Relaxed point defects in PtZn2O4 (Imma)

Each is one defect in a periodic cell, named by the atoms that it adds and removes. Nearby atoms may have rearranged, and its site needn't be the most stable one. Unless it was free, the lattice is the bulk crystal's, which may come from another functional.

One O vacancy (O47Pt12Zn24, charge +2), loosely relaxed in r2SCAN:
83
Lattice="-5.8821 0 8.6709 -5.8821 0 -8.6709 -2.941 -9.1943 -4.3355" pbc="T T T"
Zn -8.835 -7.643 -9.947
Pt -11.761 -9.193 -8.67
O -10.424 -7.655 -8.692
O -7.219 -7.666 -8.704
O -7.242 -4.598 -8.713
Pt -5.897 -3.071 -8.68
Zn -8.819 -4.586 -7.392
O -5.894 -9.061 -6.663
O -5.888 -6.237 -6.672
O -5.861 -2.956 -6.663
O -11.755 -9.084 -6.648
O -5.874 -0.089 -6.64
Zn -10.296 -7.662 -6.506
Zn -7.377 -7.629 -6.528
Zn -7.333 -1.526 -6.46
Zn -4.421 -1.524 -6.502
O -8.818 -9.073 -6.353
O -8.833 -6.226 -6.357
O -8.82 -2.949 -6.351
Zn -5.918 -4.602 -5.634
O -13.364 -7.671 -4.328
O -10.159 -7.67 -4.33
O -7.489 -7.667 -4.338
O -4.283 -7.671 -4.333
Pt -8.826 -6.13 -4.336
O -10.165 -4.596 -4.333
O -7.482 -4.599 -4.336
O -4.283 -4.625 -4.345
Pt -8.821 -3.067 -4.329
Pt -2.942 -3.093 -4.333
O -4.272 -1.56 -4.305
O -7.48 -1.536 -4.316
Zn -11.744 -7.699 -3.063
Zn -5.905 -7.681 -3.056
Zn -5.885 -1.502 -3.06
O -8.824 -6.022 -2.317
O -2.946 -5.942 -2.33
O -8.82 -3.182 -2.299
Zn -13.173 -4.686 -2.243
Zn -4.476 -4.675 -2.249
Zn -10.287 -4.595 -2.168
Zn -7.363 -4.59 -2.169
O -11.729 -6.044 -2.042
O -5.923 -6.025 -2.039
O -11.88 -3.196 -2.038
O -5.761 -3.178 -2.037
Zn -8.822 -7.67 -1.289
Zn -8.826 -1.522 -1.276
Zn -2.939 -1.21 -1.026
O -10.434 -7.671 -0.019
O -7.219 -7.658 -0.01
Pt -11.767 -6.135 -0.018
Pt -5.878 -6.131 -0.011
O -10.434 -4.592 -0.009
O -7.211 -4.586 -0.01
O -4.516 -4.594 -0.044
Pt -5.864 -3.073 -0.011
O -7.216 -1.551 -0.009
O -10.428 -1.549 -0.005
O -4.535 -1.537 0.016
O -1.342 -1.533 0.021
Pt -11.753 -0.005 0.004
Pt -5.888 -0.005 0.002
Zn -8.816 -4.625 1.265
O -5.874 -6.242 2.004
O -5.9 -2.965 2
O -5.879 -0.125 2.028
Zn -10.284 -7.648 2.139
Zn -7.341 -7.682 2.16
Zn -7.343 -1.534 2.17
Zn -4.414 -1.538 2.207
O -8.833 -9.087 2.319
O -8.811 -6.258 2.307
O -8.818 -2.978 2.336
O -8.819 -0.145 2.313
O -2.938 -0.119 2.311
Zn -5.849 -4.609 3.033
Pt -8.822 -6.148 4.315
O -7.48 -4.624 4.332
Pt -8.827 -0.014 4.327
O -7.496 -1.559 4.374
O -4.277 -1.534 4.359
Zn -5.868 -1.518 5.614

One O vacancy (O47Pt12Zn24, charge +1, atomic moments summing to 0.8 μB), loosely relaxed in r2SCAN:
83
Lattice="-5.8821 0 8.6709 -5.8821 0 -8.6709 -2.941 -9.1943 -4.3355" pbc="T T T"
Zn -8.832 -7.642 -9.961
O -10.42 -7.663 -8.691
O -7.229 -7.664 -8.7
O -7.247 -4.593 -8.715
Pt -5.895 -3.072 -8.682
Zn -8.819 -4.587 -7.389
O -5.891 -9.058 -6.658
O -5.891 -6.232 -6.671
O -5.878 -2.959 -6.662
O -11.759 -9.086 -6.645
O -5.871 -0.098 -6.642
Zn -10.295 -7.662 -6.505
Zn -7.376 -7.627 -6.525
Zn -4.406 -1.553 -6.491
Zn -7.332 -1.53 -6.464
O -8.835 -6.227 -6.359
O -8.816 -9.074 -6.35
O -8.817 -2.952 -6.349
Zn -5.9 -4.599 -5.629
O -13.365 -7.671 -4.328
O -10.161 -7.675 -4.327
O -7.483 -7.668 -4.333
O -4.285 -7.667 -4.334
Pt -8.825 -6.136 -4.332
O -10.164 -4.598 -4.336
O -7.484 -4.6 -4.337
O -4.289 -4.62 -4.343
Pt -8.821 -3.065 -4.325
Pt -2.941 -3.08 -4.266
O -7.476 -1.538 -4.313
O -4.277 -1.544 -4.295
Pt -8.818 -0.006 -4.331
Pt -2.945 -0.008 -4.34
Zn -11.748 -7.699 -3.057
Zn -5.895 -7.686 -3.054
Zn -5.874 -1.507 -3.055
O -8.822 -6.026 -2.31
O -2.944 -5.94 -2.323
Zn -13.175 -4.663 -2.255
Zn -4.47 -4.657 -2.258
O -8.822 -3.18 -2.299
Zn -10.289 -4.6 -2.169
Zn -7.358 -4.598 -2.167
O -11.742 -6.046 -2.046
O -5.904 -6.038 -2.041
O -11.87 -3.183 -2.039
O -5.774 -3.178 -2.037
Zn -8.827 -7.674 -1.292
Zn -8.825 -1.528 -1.268
Zn -2.938 -1.256 -1.072
O -10.433 -7.662 -0.017
O -7.213 -7.661 -0.013
Pt -11.774 -6.133 -0.025
Pt -5.872 -6.128 -0.018
O -10.441 -4.596 -0.017
O -7.207 -4.596 -0.017
O -4.511 -4.594 -0.043
Pt -5.866 -3.08 -0.01
O -10.433 -1.542 -0.009
O -7.209 -1.547 -0.01
O -4.53 -1.541 0.009
O -1.348 -1.535 0.011
Pt -11.758 -0.002 0.003
Pt -5.885 -0.003 0.006
Zn -8.815 -4.609 1.263
O -5.876 -6.244 2.004
O -5.883 -2.97 2.009
O -5.888 -0.132 2.03
Zn -10.288 -7.637 2.143
Zn -7.343 -7.673 2.161
O -8.823 -2.961 2.25
Zn -7.355 -1.563 2.188
Zn -4.42 -1.543 2.207
O -8.834 -9.077 2.319
O -8.812 -6.25 2.304
O -8.82 -0.136 2.32
O -2.938 -0.126 2.313
Zn -5.87 -4.611 3.037
Pt -8.822 -6.137 4.318
O -7.473 -4.62 4.333
O -7.489 -1.541 4.387
O -4.279 -1.535 4.36
Zn -5.876 -1.512 5.616

One Zn vacancy (O48Pt12Zn23, charge -2), loosely relaxed in r2SCAN:
83
Lattice="-5.8821 0 8.6709 -5.8821 0 -8.6709 -2.941 -9.1943 -4.3355" pbc="T T T"
Zn -7.4 -4.687 -10.803
O -10.477 -7.665 -8.671
Pt -5.879 -3.08 -8.667
O -7.137 -7.663 -8.597
O -7.213 -4.62 -8.649
Zn -8.819 -4.6 -7.39
O -5.95 -0.061 -6.72
O -11.779 -9.099 -6.585
O -5.849 -9.095 -6.632
O -5.849 -6.235 -6.633
O -5.874 -2.943 -6.634
Zn -10.305 -7.666 -6.52
Zn -7.351 -7.665 -6.503
Zn -4.399 -7.665 -6.485
Zn -7.352 -1.523 -6.502
Zn -4.459 -1.447 -6.467
O -8.853 -9.095 -6.373
O -8.853 -6.236 -6.372
O -8.827 -2.945 -6.37
Zn -5.884 -4.6 -5.614
Pt -8.847 -9.186 -4.354
O -13.355 -7.664 -4.363
O -7.569 -7.665 -4.409
Pt -8.848 -6.146 -4.354
O -7.489 -4.616 -4.356
O -4.281 -4.594 -4.367
O -10.204 -7.665 -4.33
O -4.218 -7.663 -4.338
O -10.184 -4.569 -4.329
Pt -8.824 -3.074 -4.337
Pt -2.939 -3.064 -4.332
O -7.483 -1.539 -4.3
O -4.268 -1.515 -4.312
Pt -8.834 -0.008 -4.294
Zn -5.876 -1.538 -3.055
Zn -11.84 -7.665 -3.029
O -3.008 -6.073 -2.385
O -8.825 -6.026 -2.323
O -8.798 -3.206 -2.319
O -2.933 -3.191 -2.299
Zn -4.403 -7.664 -2.168
Zn -7.3 -4.687 -2.2
Zn -10.292 -4.605 -2.167
Zn -4.41 -4.611 -2.167
O -11.759 -6.028 -2.012
O -11.784 -3.205 -2.015
O -5.885 -3.191 -2.033
O -5.81 -6.072 -1.949
Zn -8.743 -7.664 -1.308
Zn -8.818 -1.571 -1.272
Zn -2.941 -1.537 -1.278
Pt -11.736 -9.174 0.019
O -10.375 -7.663 -0.005
O -7.23 -7.665 0.028
Pt -11.733 -6.148 0.019
Pt -5.892 -6.128 0.044
O -10.398 -4.569 -0.004
O -7.224 -4.571 0.012
O -4.542 -4.597 0.034
Pt -5.881 -3.057 -0.002
O -10.417 -1.565 -0.009
O -7.245 -1.565 0.006
O -4.545 -1.518 -0.02
O -1.334 -1.541 -0.031
Zn -8.824 -4.563 1.274
O -5.858 -2.927 2.017
O -5.884 -0.107 2.012
O -5.896 -6.231 2.088
Zn -4.359 -1.447 2.136
O -8.805 -9.098 2.249
Zn -7.351 -7.665 2.167
O -8.805 -6.231 2.249
Zn -7.351 -1.528 2.168
O -8.843 -2.928 2.321
O -8.818 -0.107 2.324
O -2.869 -0.063 2.385
Zn -5.874 -4.563 3.062
Pt -8.808 -6.119 4.292
O -7.472 -4.57 4.327
O -7.462 -1.564 4.331
O -4.285 -1.563 4.347
Zn -5.886 -1.57 5.607
Pt -5.866 -0.01 8.628

One Pt vacancy (O48Pt11Zn24, charge -4), loosely relaxed in r2SCAN:
83
Lattice="-5.8821 0 8.6709 -5.8821 0 -8.6709 -2.941 -9.1943 -4.3355" pbc="T T T"
Zn -8.817 -7.667 -9.994
O -10.448 -7.639 -8.657
O -7.206 -7.646 -8.654
O -7.255 -4.629 -8.674
Zn -8.78 -4.553 -7.392
O -5.886 -3.004 -6.679
Zn -7.307 -1.388 -6.692
O -11.722 -9.136 -6.644
O -5.926 -9.131 -6.643
O -5.856 -6.284 -6.648
Zn -10.313 -7.663 -6.501
Zn -7.336 -7.661 -6.504
O -8.826 -9.072 -6.36
O -8.825 -6.224 -6.366
O -8.801 -2.918 -6.361
Zn -4.365 -7.804 -6.314
O -5.885 -0.206 -6.213
Zn -5.837 -4.623 -5.644
O -13.25 -7.466 -4.36
O -4.395 -7.473 -4.355
O -10.163 -4.618 -4.365
O -7.468 -4.619 -4.352
Pt -8.81 -3.074 -4.355
Pt -8.823 -9.192 -4.335
O -10.162 -7.666 -4.334
O -7.482 -7.668 -4.331
Pt -8.819 -6.143 -4.34
Pt -2.944 -6.113 -4.317
O -4.33 -4.57 -4.317
Pt -2.958 -3.062 -4.344
O -7.507 -1.551 -4.318
O -4.271 -1.541 -4.314
Pt -2.941 -0.002 -4.334
Zn -11.856 -7.63 -3.079
Zn -5.791 -7.621 -3.078
Zn -5.883 -1.503 -3.117
O -8.817 -6.054 -2.312
O -2.949 -6.007 -2.271
O -8.812 -3.209 -2.334
O -2.953 -3.191 -2.325
Zn -10.289 -4.605 -2.165
Zn -7.353 -4.597 -2.167
Zn -4.417 -4.589 -2.169
Zn -1.471 -4.597 -2.167
O -11.757 -3.188 -2.063
O -11.753 -6.004 -2.009
O -5.894 -5.986 -1.999
O -5.889 -3.141 -2.022
Zn -8.913 -1.574 -1.255
Zn -2.85 -1.564 -1.254
Zn -8.823 -7.692 -1.218
O -10.435 -7.653 -0.019
O -7.199 -7.644 -0.016
Pt -11.748 -6.129 0.011
Pt -5.896 -6.118 0.021
O -10.374 -4.625 -0.017
O -7.24 -4.576 0.017
O -4.541 -4.578 0.03
Pt -11.761 -3.083 -0.018
Pt -5.887 -3.057 0.006
O -10.31 -1.721 0.022
O -1.456 -1.73 0.027
O -7.221 -1.526 -0.004
O -4.547 -1.529 -0.001
Zn -8.869 -4.571 1.31
O -8.822 -8.989 1.883
O -5.905 -6.277 2.027
O -5.881 -2.971 2.032
Zn -10.341 -1.39 1.981
O -5.88 -0.123 2.026
Zn -7.37 -1.534 2.17
Zn -4.392 -1.532 2.167
O -8.82 -6.191 2.344
O -8.85 -2.91 2.315
O -8.779 -0.064 2.31
O -2.984 -0.059 2.31
Zn -7.399 -7.806 2.359
Zn -5.926 -4.641 3.058
O -7.452 -4.566 4.339
O -4.26 -1.556 4.322
O -7.498 -1.549 4.32
Pt -2.942 -0.001 4.337
Zn -5.888 -1.529 5.66

One Pt vacancy (O48Pt11Zn24, charge -3, atomic moments summing to 0.9 μB), loosely relaxed in r2SCAN:
83
Lattice="-5.8821 0 8.6709 -5.8821 0 -8.6709 -2.941 -9.1943 -4.3355" pbc="T T T"
Zn -8.828 -7.665 -9.972
Pt -5.883 -9.192 -8.67
O -10.449 -7.64 -8.653
O -7.207 -7.644 -8.654
O -7.235 -4.613 -8.665
Zn -8.787 -4.557 -7.393
O -5.875 -2.986 -6.682
Zn -7.311 -1.39 -6.688
O -11.728 -9.132 -6.644
O -5.921 -9.127 -6.644
O -5.851 -6.283 -6.645
Zn -10.312 -7.662 -6.499
Zn -7.344 -7.661 -6.506
O -8.827 -9.072 -6.359
O -8.822 -6.224 -6.366
O -8.794 -2.915 -6.37
Zn -4.38 -7.798 -6.33
O -5.879 -0.184 -6.279
Zn -5.846 -4.614 -5.647
O -10.159 -4.611 -4.366
O -7.466 -4.616 -4.359
Pt -8.805 -3.07 -4.361
Pt -8.823 -9.193 -4.335
O -10.163 -7.664 -4.329
O -7.483 -7.667 -4.329
O -13.259 -7.462 -4.344
O -4.402 -7.466 -4.347
Pt -8.818 -6.14 -4.34
Pt -2.951 -6.133 -4.313
O -4.319 -4.584 -4.327
Pt -2.961 -3.068 -4.347
O -7.497 -1.545 -4.328
O -4.272 -1.54 -4.316
Pt -8.824 -0.002 -4.334
Zn -11.836 -7.628 -3.068
Zn -5.818 -7.619 -3.062
Zn -5.886 -1.507 -3.107
O -8.817 -6.05 -2.313
O -2.949 -6.012 -2.274
O -8.811 -3.209 -2.343
O -2.951 -3.195 -2.329
Zn -10.286 -4.604 -2.168
Zn -7.353 -4.597 -2.167
Zn -4.42 -4.591 -2.166
Zn -1.471 -4.598 -2.167
O -11.757 -3.182 -2.061
O -11.755 -5.999 -2.005
O -5.895 -5.986 -1.991
O -5.889 -3.145 -2.021
Zn -8.888 -1.576 -1.271
Zn -2.871 -1.566 -1.266
Zn -8.818 -7.688 -1.227
O -10.43 -7.655 -0.017
O -7.206 -7.65 -0.005
Pt -11.745 -6.131 0.013
Pt -5.901 -6.121 0.028
O -10.388 -4.611 -0.006
O -7.242 -4.579 0.025
O -4.545 -4.583 0.032
Pt -11.755 -3.06 -0.022
Pt -5.888 -3.059 0.007
O -10.304 -1.728 0.013
O -1.447 -1.732 0.011
O -7.221 -1.527 -0.005
O -4.545 -1.531 -0.005
Zn -8.861 -4.58 1.313
O -8.828 -9.01 1.946
O -5.912 -6.28 2.036
O -5.883 -2.971 2.032
Zn -10.326 -1.396 1.996
O -5.879 -0.123 2.025
Zn -7.362 -1.533 2.171
Zn -4.394 -1.533 2.165
O -8.831 -6.209 2.348
O -8.855 -2.912 2.312
O -8.785 -0.068 2.31
O -2.978 -0.063 2.31
Zn -7.395 -7.805 2.355
Zn -5.917 -4.637 3.059
O -7.468 -4.582 4.331
O -4.259 -1.555 4.319
O -7.501 -1.55 4.32
Zn -5.88 -1.53 5.637

One interstitial O atom (O49Pt12Zn24, charge -2), loosely relaxed in r2SCAN:
85
Lattice="-5.8821 0 8.6709 -5.8821 0 -8.6709 -2.941 -9.1943 -4.3355" pbc="T T T"
Zn -8.815 -7.638 -9.983
O -10.41 -7.654 -8.726
O -7.243 -7.668 -8.668
O -7.288 -4.681 -8.728
Pt -5.96 -3.091 -8.713
Zn -8.805 -4.624 -7.387
O -11.781 -9.064 -6.842
O -5.907 -6.192 -6.682
O -5.886 -2.919 -6.703
O -5.891 -0.079 -6.68
O -5.904 -9.04 -6.556
Zn -7.375 -7.635 -6.507
Zn -4.432 -7.633 -6.525
Zn -7.341 -1.519 -6.537
Zn -10.372 -7.719 -6.354
O -8.8 -2.967 -6.352
O -8.819 -9.072 -6.348
O -8.825 -6.237 -6.328
Zn -5.905 -4.535 -5.65
Pt -3.015 -9.182 -4.372
O -11.747 -9.148 -4.388
O -13.533 -7.582 -4.373
O -4.34 -7.62 -4.372
Pt -3.025 -6.082 -4.388
O -4.356 -4.489 -4.366
O -7.461 -1.489 -4.37
Pt -8.745 -9.176 -4.322
O -9.99 -7.568 -4.295
O -7.428 -7.608 -4.33
Pt -8.737 -6.066 -4.319
O -10.127 -4.556 -4.32
O -7.41 -4.468 -4.307
Pt -8.804 -3.009 -4.323
O -4.302 -1.508 -4.315
Pt -2.946 -0.002 -4.273
Zn -11.772 -7.755 -3.134
Zn -5.869 -7.627 -3.063
Zn -5.897 -1.51 -3.046
O -2.976 -6.002 -2.361
O -8.778 -5.949 -2.283
O -2.937 -3.16 -2.35
O -8.82 -3.073 -2.283
Zn -10.287 -4.582 -2.177
Zn -4.409 -4.577 -2.177
O -11.762 -6.086 -2.083
Zn -7.342 -4.515 -2.135
O -11.796 -3.21 -2.075
O -5.881 -5.997 -2.014
O -5.842 -3.149 -2.001
Zn -8.844 -7.625 -1.295
Zn -2.953 -1.531 -1.301
Zn -8.816 -1.414 -1.227
Pt -5.882 -9.16 -0.102
O -10.581 -1.585 -0.057
O -10.417 -7.66 0.002
O -7.234 -7.643 -0.048
Pt -11.783 -6.149 -0.042
Pt -5.866 -6.133 0.003
O -4.474 -4.67 0.007
O -10.456 -4.604 -0.035
O -7.192 -4.585 0.029
Pt -5.802 -3.079 0.028
O -7.059 -1.579 0.012
O -1.391 -1.555 -0.034
O -4.484 -1.545 0.009
Zn -8.835 -4.572 1.245
O -5.878 -6.242 2.043
Zn -10.248 -1.459 2.029
O -5.845 -0.082 2.034
O -5.86 -2.947 2.051
Zn -7.368 -1.475 2.098
Zn -7.342 -7.698 2.208
Zn -4.397 -1.532 2.165
O -2.926 -0.122 2.178
O -8.866 -9.085 2.277
O -8.848 -6.22 2.259
O -8.834 -2.924 2.267
O -8.816 -0.111 2.459
Zn -5.864 -4.592 3.069
O -7.517 -4.574 4.28
Pt -8.845 -3.028 4.299
O -4.296 -1.504 4.301
O -7.475 -1.52 4.353
Zn -5.863 -1.539 5.6
Zn -7.355 -4.639 6.438

One interstitial O atom (O49Pt12Zn24, charge -1, atomic moments summing to 0.8 μB), loosely relaxed in r2SCAN:
85
Lattice="-5.8821 0 8.6709 -5.8821 0 -8.6709 -2.941 -9.1943 -4.3355" pbc="T T T"
Zn -8.819 -7.646 -9.99
O -7.24 -7.672 -8.686
O -10.408 -7.645 -8.708
O -7.284 -4.668 -8.719
Pt -5.961 -3.089 -8.707
Zn -8.806 -4.606 -7.39
O -11.768 -9.031 -6.772
O -5.9 -6.209 -6.68
O -5.9 -2.938 -6.694
O -5.893 -0.094 -6.68
O -5.894 -9.056 -6.603
Zn -7.356 -7.643 -6.508
Zn -7.348 -1.52 -6.521
O -8.813 -9.066 -6.355
Zn -10.307 -7.657 -6.442
O -8.807 -2.954 -6.356
O -8.805 -6.225 -6.34
Zn -5.901 -4.561 -5.644
O -11.763 -9.174 -4.355
Pt -3.004 -9.183 -4.369
O -13.498 -7.594 -4.371
O -4.331 -7.629 -4.371
Pt -3.013 -6.089 -4.386
O -4.338 -4.519 -4.366
Pt -8.764 -9.168 -4.329
O -10.021 -7.568 -4.313
O -7.432 -7.616 -4.334
Pt -8.745 -6.07 -4.326
O -10.131 -4.562 -4.331
O -7.422 -4.491 -4.315
Pt -8.806 -3.016 -4.328
O -7.465 -1.488 -4.35
O -4.298 -1.514 -4.329
Pt -2.944 -0.004 -4.297
Zn -11.767 -7.702 -3.086
Zn -5.869 -7.629 -3.059
Zn -5.883 -1.511 -3.046
O -2.972 -6.01 -2.363
O -8.791 -5.961 -2.297
O -2.944 -3.165 -2.345
O -8.822 -3.104 -2.294
Zn -10.292 -4.581 -2.178
Zn -4.411 -4.58 -2.178
O -11.769 -6.056 -2.07
Zn -7.343 -4.533 -2.145
O -11.797 -3.199 -2.066
O -5.881 -5.995 -2.018
O -5.853 -3.149 -2.001
Zn -8.835 -7.629 -1.299
Zn -8.824 -1.459 -1.278
Zn -2.957 -1.531 -1.305
Pt -5.879 -9.157 -0.07
O -10.419 -7.661 -0.013
O -7.234 -7.638 -0.039
Pt -11.783 -6.143 -0.037
Pt -5.868 -6.124 0.003
O -10.457 -4.597 -0.032
O -7.196 -4.578 0.021
O -4.488 -4.641 0.003
Pt -5.813 -3.071 0.022
O -10.567 -1.59 -0.047
O -7.093 -1.565 0.009
O -4.496 -1.53 0.006
O -1.394 -1.544 -0.029
Zn -8.84 -4.571 1.241
O -5.876 -6.227 2.034
O -5.852 -2.945 2.046
O -5.856 -0.084 2.027
Zn -10.31 -7.641 2.139
Zn -10.282 -1.504 2.085
Zn -7.34 -1.508 2.144
Zn -7.364 -7.65 2.164
Zn -4.395 -1.519 2.168
O -2.929 -0.105 2.235
O -8.85 -9.077 2.279
O -8.855 -6.217 2.261
O -8.829 -2.932 2.275
O -8.821 -0.128 2.405
Zn -5.865 -4.587 3.071
O -7.512 -4.583 4.287
Pt -8.838 -3.037 4.307
O -7.473 -1.523 4.344
O -4.288 -1.498 4.319
Zn -5.869 -1.535 5.605
Zn -7.365 -4.623 6.452

One interstitial Zn atom (O48Pt12Zn25, charge +2), loosely relaxed in r2SCAN:
85
Lattice="-5.8821 0 8.6709 -5.8821 0 -8.6709 -2.941 -9.1943 -4.3355" pbc="T T T"
Zn -7.39 -4.619 -10.745
Zn -8.843 -7.694 -9.924
O -10.482 -7.67 -8.697
O -7.22 -7.675 -8.667
Pt -5.894 -0.02 -8.671
O -7.179 -4.616 -8.623
Zn -9.915 -4.602 -6.979
O -11.821 -9.088 -6.683
O -5.928 -6.173 -6.663
O -5.931 -3.065 -6.662
O -5.895 -9.089 -6.642
O -5.898 -0.142 -6.64
Zn -10.346 -7.711 -6.534
Zn -7.384 -7.732 -6.521
Zn -4.419 -7.714 -6.511
Zn -7.412 -4.621 -6.543
Zn -7.386 -1.501 -6.516
Zn -4.425 -1.517 -6.509
O -8.874 -9.084 -6.396
O -8.844 -6.159 -6.381
O -8.841 -3.057 -6.378
Zn -4.933 -4.618 -5.999
O -10.225 -7.696 -4.373
O -7.546 -7.674 -4.374
O -10.238 -4.612 -4.406
O -7.586 -4.613 -4.425
O -7.542 -1.554 -4.366
O -13.375 -7.688 -4.347
O -4.289 -7.677 -4.342
Pt -8.899 -6.154 -4.344
Pt -2.937 -6.165 -4.274
Pt -8.896 -3.071 -4.342
Pt -2.941 -3.069 -4.277
O -4.289 -1.554 -4.34
Pt -2.948 -0.021 -4.338
O -4.24 -4.617 -4.238
Zn -11.78 -7.699 -3.06
Zn -5.924 -7.692 -3.113
Zn -5.919 -1.537 -3.105
O -2.954 -6.055 -2.272
O -8.875 -6.047 -2.335
Zn -7.38 -4.615 -2.288
O -8.878 -3.187 -2.332
O -2.953 -3.181 -2.272
Zn -10.327 -4.62 -2.186
Zn -4.445 -4.62 -2.172
O -5.941 -6.054 -2.088
O -5.938 -3.179 -2.087
O -11.775 -6.05 -2.038
O -11.774 -3.188 -2.037
Zn -8.867 -7.695 -1.312
Zn -8.873 -1.536 -1.311
Zn -2.963 -1.538 -1.256
Pt -5.96 -6.16 -0.083
O -7.273 -4.614 -0.125
O -4.655 -4.616 -0.111
Pt -5.955 -3.069 -0.084
O -10.424 -7.698 0
O -7.281 -7.688 -0.015
Pt -11.753 -6.156 -0.029
O -10.41 -4.616 0.023
Pt -11.753 -3.075 -0.028
O -4.6 -1.556 -0.025
O -1.343 -1.558 0.005
O -10.426 -1.534 0.002
O -7.283 -1.543 -0.016
Pt -5.938 -0.021 -0.03
Zn -8.689 -4.618 1.173
O -5.874 -6.182 1.97
O -5.866 -3.05 1.97
O -5.943 -0.142 1.987
Zn -4.464 -1.507 2.143
Zn -7.387 -7.666 2.155
Zn -7.389 -1.569 2.152
O -8.833 -9.094 2.317
O -8.889 -6.191 2.345
O -8.891 -3.04 2.341
O -8.833 -0.141 2.317
O -2.99 -0.138 2.275
Zn -6.124 -4.618 3.145
O -7.492 -1.548 4.323
O -4.343 -1.531 4.302
Pt -2.993 -0.016 4.305
O -7.51 -4.616 4.449
Zn -5.901 -1.539 5.613

One interstitial Pt atom (O48Pt13Zn24, charge +4), loosely relaxed in r2SCAN:
85
Lattice="-5.8821 0 8.6709 -5.8821 0 -8.6709 -2.941 -9.1943 -4.3355" pbc="T T T"
Zn -7.352 -4.601 -10.836
Zn -8.802 -7.673 -9.908
O -7.169 -4.601 -8.781
O -10.441 -7.655 -8.648
O -7.21 -7.658 -8.636
Zn -7.656 -4.608 -6.935
O -11.802 -9.067 -6.652
O -5.98 -6.154 -6.669
O -5.977 -3.046 -6.669
O -5.844 -9.103 -6.646
O -5.844 -0.097 -6.647
Zn -10.294 -7.787 -6.504
Zn -7.287 -7.749 -6.477
Pt -10.294 -4.611 -6.508
Zn -7.282 -1.452 -6.475
Zn -4.413 -1.539 -6.503
O -8.786 -9.068 -6.357
O -8.902 -6.105 -6.353
O -8.902 -3.114 -6.354
Zn -5.658 -4.601 -5.463
O -10.102 -4.603 -4.461
O -13.377 -7.659 -4.37
O -10.145 -7.657 -4.358
O -4.289 -7.674 -4.363
O -7.442 -4.603 -4.378
O -4.291 -1.529 -4.364
O -7.47 -7.687 -4.333
Pt -8.78 -6.156 -4.303
Pt -2.953 -6.151 -4.269
Pt -2.955 -3.051 -4.269
Pt -8.781 -3.049 -4.304
O -7.473 -1.519 -4.334
Pt -2.941 -0.003 -4.335
O -4.259 -4.602 -4.207
Zn -11.785 -7.673 -3.099
Zn -5.847 -7.683 -3.063
Zn -5.849 -1.529 -3.063
O -8.808 -6.036 -2.315
O -2.968 -6.04 -2.269
O -8.807 -3.176 -2.315
O -2.971 -3.163 -2.269
Zn -10.295 -4.605 -2.214
Zn -7.353 -4.608 -2.169
O -11.735 -6.04 -2.066
Zn -4.409 -4.605 -2.119
O -11.734 -3.164 -2.066
O -5.898 -6.037 -2.023
O -5.9 -3.176 -2.023
Zn -8.859 -7.683 -1.276
Zn -8.857 -1.528 -1.276
Zn -2.92 -1.529 -1.238
Pt -11.749 -6.153 -0.065
O -10.445 -4.601 -0.125
Pt -11.748 -3.048 -0.066
Pt -5.884 -9.193 -0.001
O -10.414 -7.674 0.028
O -7.239 -7.685 -0.003
Pt -5.926 -6.157 -0.035
O -7.263 -4.602 0.037
Pt -5.922 -3.046 -0.032
O -4.558 -1.551 0.022
O -10.412 -1.53 0.028
O -7.235 -1.522 -0.004
O -1.327 -1.544 0.034
Pt -11.763 -0.005 -0.001
Pt -5.881 -0.008 -0.002
O -4.604 -4.604 0.119
Zn -9.04 -4.603 1.127
O -5.807 -6.101 2.016
O -5.799 -3.112 2.017
O -5.92 -0.145 2.019
Zn -7.419 -7.748 2.14
Zn -7.427 -1.452 2.135
Zn -10.292 -7.666 2.168
Zn -4.412 -1.429 2.167
O -8.859 -9.105 2.31
O -8.726 -6.156 2.336
O -8.721 -3.049 2.335
O -8.864 -0.098 2.311
O -2.905 -0.145 2.315
Zn -7.044 -4.6 2.609
O -7.496 -1.544 4.301
O -4.262 -1.55 4.312
O -7.533 -4.601 4.451
Zn -5.902 -1.531 5.572
